Relaxed structures: I4/mmm Ba4As2O(001) on R-3c InF3(10-14)

3 cells of Ba4As2O(001) on 2 of InF3(10-14), with [010] along [1-210]; the film is strained by −0.4% and −1.0% in the plane and +0.6% along its normal. The learned potential PET-MAD placed the film on the substrate, for up to three pairs of terminations. DFT then relaxed up to 6 Å on each side of the interface, with the rest of the substrate held and the rest of the film rigid, and the same atoms of each slab alone.

The interface (18 As, 36 Ba, 84 F, 28 In and 9 O atoms), relaxed in r2SCAN+rVV10:
175
Lattice="5.0827 0 0 0 15.343 0 0 0 57.6" pbc="T T F"
F 1.116 3.408 6.773
F 3.954 7.295 6.811
F 1.116 11.08 6.773
F 3.954 14.966 6.811
In 0.065 2.79 8.278
In 5.019 6.635 8.289
In 0.065 10.462 8.278
In 5.019 14.307 8.289
F 0.828 0.858 8.407
F 4.273 4.696 8.382
F 0.828 8.529 8.407
F 4.273 12.367 8.382
F 3.441 2.084 9.196
F 1.65 5.92 9.195
F 3.441 9.755 9.196
F 1.65 13.592 9.195
F 0.933 3.143 10.132
F 4.158 6.971 10.147
F 0.933 10.815 10.132
F 4.158 14.642 10.147
F 1.75 0.426 11.124
In 2.567 2.33 11.101
F 3.331 4.262 11.118
In 2.513 6.166 11.103
F 1.75 8.097 11.124
In 2.567 10.002 11.101
F 3.331 11.933 11.118
In 2.513 13.838 11.103
F 4.245 1.588 12.045
F 0.838 5.421 12.045
F 4.245 9.259 12.045
F 0.838 13.093 12.045
F 1.673 2.641 12.959
F 3.409 6.476 12.959
F 1.673 10.312 12.959
F 3.409 14.148 12.959
In 0 1.873 13.927
F 4.277 3.791 13.927
In 0 5.709 13.927
F 0.805 7.627 13.927
In 0 9.544 13.927
F 4.277 11.462 13.927
In 0 13.38 13.927
F 0.805 15.298 13.927
F 3.409 1.105 14.895
F 1.673 4.941 14.895
F 3.409 8.777 14.895
F 1.673 12.612 14.895
F 0.868 2.172 15.793
F 4.215 6.008 15.793
F 0.868 9.844 15.793
F 4.215 13.68 15.793
In 2.541 1.405 16.761
F 3.347 3.323 16.761
In 2.541 5.24 16.761
F 1.736 7.158 16.761
In 2.541 9.076 16.761
F 3.347 10.994 16.761
In 2.541 12.912 16.761
F 1.736 14.83 16.761
F 4.215 0.637 17.729
F 0.868 4.473 17.729
F 4.215 8.308 17.729
F 0.868 12.144 17.729
F 1.673 1.704 18.628
F 3.409 5.54 18.628
F 1.673 9.376 18.628
F 3.409 13.211 18.628
In 0 0.936 19.596
F 4.277 2.854 19.596
In 0 4.772 19.596
F 0.805 6.69 19.596
In 0 8.608 19.596
F 4.277 10.526 19.596
In 0 12.444 19.596
F 0.805 14.362 19.596
F 3.409 0.169 20.564
F 1.673 4.004 20.564
F 3.409 7.84 20.564
F 1.673 11.676 20.564
F 0.884 1.285 21.429
F 0.943 8.847 21.443
F 4.143 12.654 21.444
F 4.182 5.041 21.456
In 2.55 0.552 22.358
F 3.408 2.403 22.369
In 2.529 4.279 22.482
F 1.771 6.181 22.533
In 2.609 8.093 22.482
In 2.552 11.951 22.532
F 3.33 10.06 22.557
F 1.74 13.924 22.604
F 4.33 14.908 22.699
F 0.894 3.296 23.346
F 0.765 11.451 23.385
F 4.284 7.345 23.466
F 1.621 0.645 24.223
F 3.562 4.392 24.317
F 1.602 8.37 24.261
F 3.975 12.841 24.316
In 0.063 14.582 24.488
F 4.174 1.137 24.714
F 0.746 5.269 25.233
F 2.406 10.95 25.225
In 0.033 3.127 25.261
F 1.601 13.505 25.269
In 0.1 7.349 25.404
F 4.689 9.51 25.359
In 0.393 11.52 25.511
F 2.156 2.784 25.702
F 3.075 7.087 25.833
F 4.897 14.832 26.579
Ba 2.491 0.514 26.772
Ba 2.614 4.956 27.042
Ba 2.75 9.41 27.11
As 4.958 2.641 27.87
As 0.065 11.744 28.017
As 0.273 7.233 28.073
Ba 0.033 14.808 29.311
O 2.573 15.048 29.54
Ba 2.622 12.388 30.238
Ba 0.103 4.731 30.349
Ba 2.627 2.107 30.438
Ba 2.68 7.261 30.424
Ba 0.12 9.758 30.448
O 2.637 4.703 30.701
O 2.659 9.846 30.713
As 0.103 2.147 32.648
As 0.103 7.261 32.648
As 0.103 12.375 32.648
Ba 2.644 4.704 33.324
Ba 2.644 9.818 33.324
Ba 2.644 14.932 33.324
Ba 0.103 2.147 35.92
Ba 0.103 7.261 35.92
Ba 0.103 12.375 35.92
As 2.644 4.704 36.596
As 2.644 9.818 36.596
As 2.644 14.932 36.596
O 0.103 2.147 38.958
Ba 2.644 2.147 38.958
Ba 0.103 4.704 38.958
O 0.103 7.261 38.958
Ba 2.644 7.261 38.958
Ba 0.103 9.818 38.958
O 0.103 12.375 38.958
Ba 2.644 12.375 38.958
Ba 0.103 14.932 38.958
As 2.644 4.704 41.319
As 2.644 9.818 41.319
As 2.644 14.932 41.319
Ba 0.103 2.147 41.996
Ba 0.103 7.261 41.996
Ba 0.103 12.375 41.996
Ba 2.644 4.704 44.591
Ba 2.644 9.818 44.591
Ba 2.644 14.932 44.591
As 0.103 2.147 45.267
As 0.103 7.261 45.267
As 0.103 12.375 45.267
Ba 2.64 2.152 47.784
Ba 0.1 4.707 47.772
Ba 2.64 7.266 47.784
Ba 0.1 9.822 47.772
Ba 2.64 12.381 47.784
Ba 0.1 14.936 47.772
O 2.646 4.708 48.212
O 2.646 9.822 48.212
O 2.646 14.937 48.212
As 0.099 2.146 50.036
As 0.099 7.26 50.036
As 0.099 12.374 50.036
Ba 2.644 4.716 50.778
Ba 2.644 9.83 50.778
Ba 2.644 14.945 50.778

The strained slab of I4/mmm Ba4As2O(001) alone (18 As, 36 Ba and 9 O atoms), relaxed in r2SCAN+rVV10:
63
Lattice="5.0827 0 0 0 15.343 0 0 0 38.4" pbc="T T F"
Ba 2.674 4.704 7.437
Ba 2.673 9.818 7.435
Ba 2.672 14.94 7.435
As 0.132 2.145 8.126
As 0.132 7.26 8.126
As 0.132 12.374 8.125
O 2.674 4.703 9.989
O 2.673 9.818 9.986
O 2.674 14.934 9.986
Ba 2.673 2.147 10.379
Ba 0.132 4.705 10.397
Ba 2.673 7.262 10.375
Ba 0.132 9.82 10.396
Ba 2.674 12.376 10.371
Ba 0.132 14.931 10.395
As 0.133 2.145 12.89
As 0.133 7.259 12.89
As 0.133 12.373 12.89
Ba 2.674 4.702 13.566
Ba 2.674 9.816 13.566
Ba 2.674 14.93 13.566
Ba 0.133 2.144 16.161
Ba 0.133 7.259 16.161
Ba 0.133 12.373 16.161
As 2.674 4.702 16.838
As 2.674 9.816 16.838
As 2.674 14.93 16.838
O 0.133 2.144 19.2
Ba 2.674 2.144 19.2
Ba 0.133 4.702 19.2
O 0.133 7.259 19.2
Ba 2.674 7.259 19.2
Ba 0.133 9.816 19.2
O 0.133 12.373 19.2
Ba 2.674 12.373 19.2
Ba 0.133 14.93 19.2
As 2.674 4.702 21.561
As 2.674 9.816 21.561
As 2.674 14.93 21.561
Ba 0.133 2.144 22.238
Ba 0.133 7.259 22.238
Ba 0.133 12.373 22.238
Ba 2.674 4.702 24.833
Ba 2.674 9.816 24.833
Ba 2.674 14.93 24.833
As 0.133 2.145 25.509
As 0.133 7.259 25.509
As 0.133 12.373 25.509
Ba 2.67 2.15 28.026
Ba 0.13 4.705 28.014
Ba 2.67 7.264 28.026
Ba 0.13 9.82 28.014
Ba 2.67 12.379 28.026
Ba 0.13 14.934 28.014
O 2.675 4.706 28.454
O 2.675 9.82 28.454
O 2.675 14.934 28.454
As 0.129 2.144 30.278
As 0.129 7.258 30.278
As 0.129 12.372 30.278
Ba 2.674 4.714 31.02
Ba 2.674 9.828 31.02
Ba 2.674 14.943 31.02
